Relaxed structures: Fm-3m Rh(111) on Fm-3m ScB12(111)

4 cells of Rh(111) on 1 of ScB12(111), with [01-1] along [10-1]; the film is strained by −2.5% and −2.5% in the plane and +1.6% along its normal. The learned potential PET-MAD placed the film on the substrate, for up to three pairs of terminations. DFT then relaxed up to 6 Å on each side of the interface, with the rest of the substrate held and the rest of the film rigid, and the same atoms of each slab alone.

The interface (B36Rh24Sc3), relaxed in r2SCAN+rVV10:
63
Lattice="5.2314 0 0 -2.6157 4.5305 0 0 0 38.4" pbc="T T F"
B 2.627 0.598 7.136
B 1.822 1.978 7.142
B 3.417 1.983 7.133
Sc 2.609 4.53 7.867
B -0.865 2.529 8.366
B 0.863 2.526 8.365
B 0.004 4.023 8.358
B 1.728 0.02 9.811
B 3.503 0.02 9.814
B 0.881 1.483 9.812
B 4.346 1.485 9.812
B 1.77 3.015 9.822
B 3.46 3.016 9.822
B 0.001 2 11.255
B -0.883 3.532 11.257
B 0.882 3.534 11.258
Sc 2.616 1.51 11.935
B 0 1.023 12.624
B -1.73 4.019 12.624
B 1.73 4.019 12.624
B 1.772 0 14.071
B 3.459 0 14.071
B -0.886 1.535 14.071
B 0.886 1.535 14.071
B -1.73 2.996 14.071
B 1.73 2.996 14.071
B 0.889 0.508 15.514
B 4.351 0.508 15.511
B 2.62 3.506 15.514
Sc -0.007 3.025 16.323
B 1.739 0.997 16.892
B 3.499 1 16.889
B 2.622 2.526 16.892
B -0.837 1.502 18.316
B 0.837 1.503 18.317
B -1.739 3.054 18.325
B 1.732 3.054 18.317
B -0.899 4.51 18.325
B 0.897 4.504 18.316
Rh -2.61 4.527 19.789
Rh 2.617 0.001 20.29
Rh 1.303 2.267 20.3
Rh 3.923 2.263 20.29
Rh 1.286 0.751 22.497
Rh 3.923 0.754 22.503
Rh -0.006 3.022 22.52
Rh 2.607 3.04 22.497
Rh -0.005 1.513 24.714
Rh 2.609 1.513 24.688
Rh -1.315 3.779 24.71
Rh 1.302 3.777 24.714
Rh 2.614 0 26.928
Rh 5.23 0 26.928
Rh 1.306 2.266 26.928
Rh 3.922 2.266 26.928
Rh 1.31 0.748 29.121
Rh 3.925 0.748 29.121
Rh 0.002 3.014 29.121
Rh 2.618 3.014 29.121
Rh 0.001 1.505 31.302
Rh 2.616 1.505 31.302
Rh -1.307 3.77 31.302
Rh 1.308 3.77 31.302

The strained slab of Fm-3m Rh(111) alone (Rh24), relaxed in r2SCAN+rVV10:
24
Lattice="5.2314 0 0 -2.6157 4.5305 0 0 0 24" pbc="T T F"
Rh 2.612 0 6.514
Rh 5.227 0 6.514
Rh 1.304 2.265 6.514
Rh 3.919 2.266 6.513
Rh 1.302 0.755 8.694
Rh 3.918 0.755 8.693
Rh -0.006 3.02 8.693
Rh 2.61 3.02 8.694
Rh -0.006 1.512 10.887
Rh 2.609 1.512 10.887
Rh -1.314 3.777 10.887
Rh 1.302 3.777 10.886
Rh 2.61 0.003 13.113
Rh 5.226 0.003 13.113
Rh 1.302 2.268 13.113
Rh 3.918 2.268 13.113
Rh 1.306 0.751 15.306
Rh 3.922 0.751 15.306
Rh -0.002 3.016 15.306
Rh 2.614 3.016 15.306
Rh -0.003 1.508 17.487
Rh 2.612 1.508 17.487
Rh -1.311 3.773 17.487
Rh 1.304 3.773 17.487

The interface (B36Rh24Sc3), relaxed in r2SCAN+rVV10:
63
Lattice="5.2314 0 0 -2.6157 4.5305 0 0 0 38.4" pbc="T T F"
B 0.521 1.291 7.063
B -1.232 4.315 7.059
B 4.051 1.319 7.363
B 1.44 2.688 7.434
B 3.203 2.821 7.386
B 0.44 4.413 7.419
B 0.043 1.988 8.68
B -0.858 3.602 8.686
B 0.87 3.516 8.819
Sc 2.602 1.498 9.539
B 0.003 1.028 10.099
B -1.717 4.044 10.1
B 1.749 4.024 10.147
B 1.772 0 11.561
B 3.459 0 11.561
B -0.886 1.535 11.561
B 0.886 1.535 11.561
B -1.73 2.996 11.561
B 1.73 2.996 11.561
B 0.886 0.511 13.008
B 4.345 0.511 13.008
B 2.616 3.508 13.008
Sc 0 3.02 13.697
B 1.725 0.998 14.378
B 3.496 1.003 14.376
B 2.615 2.54 14.379
B -0.856 1.526 15.819
B 0.831 1.528 15.807
B -1.75 3.055 15.846
B 1.712 3.052 15.811
B -0.902 4.524 15.845
B 0.87 4.513 15.821
B 2.628 0.493 17.28
B 1.744 2.014 17.259
B 3.504 2.011 17.279
Sc 5.207 0.018 17.825
B 0.889 2.508 18.645
B -0.873 2.507 18.655
B 0.011 4.036 18.656
Rh 0.015 1.49 20.335
Rh -1.314 3.781 20.331
Rh 1.335 3.775 20.334
Rh 2.629 1.504 20.386
Rh 2.625 0 22.611
Rh -1.302 2.26 22.61
Rh 1.323 2.259 22.611
Rh -2.607 4.528 22.613
Rh 1.325 0.746 24.817
Rh 3.941 0.748 24.823
Rh 0.018 3.012 24.787
Rh 2.634 3.013 24.817
Rh 0.016 1.504 27.032
Rh 2.632 1.504 27.032
Rh -1.292 3.769 27.032
Rh 1.324 3.769 27.032
Rh -1.288 2.252 29.225
Rh 1.328 2.252 29.225
Rh -2.596 4.517 29.225
Rh 0.02 4.517 29.225
Rh 1.327 0.743 31.406
Rh 3.942 0.743 31.406
Rh 0.019 3.008 31.406
Rh 2.634 3.008 31.406
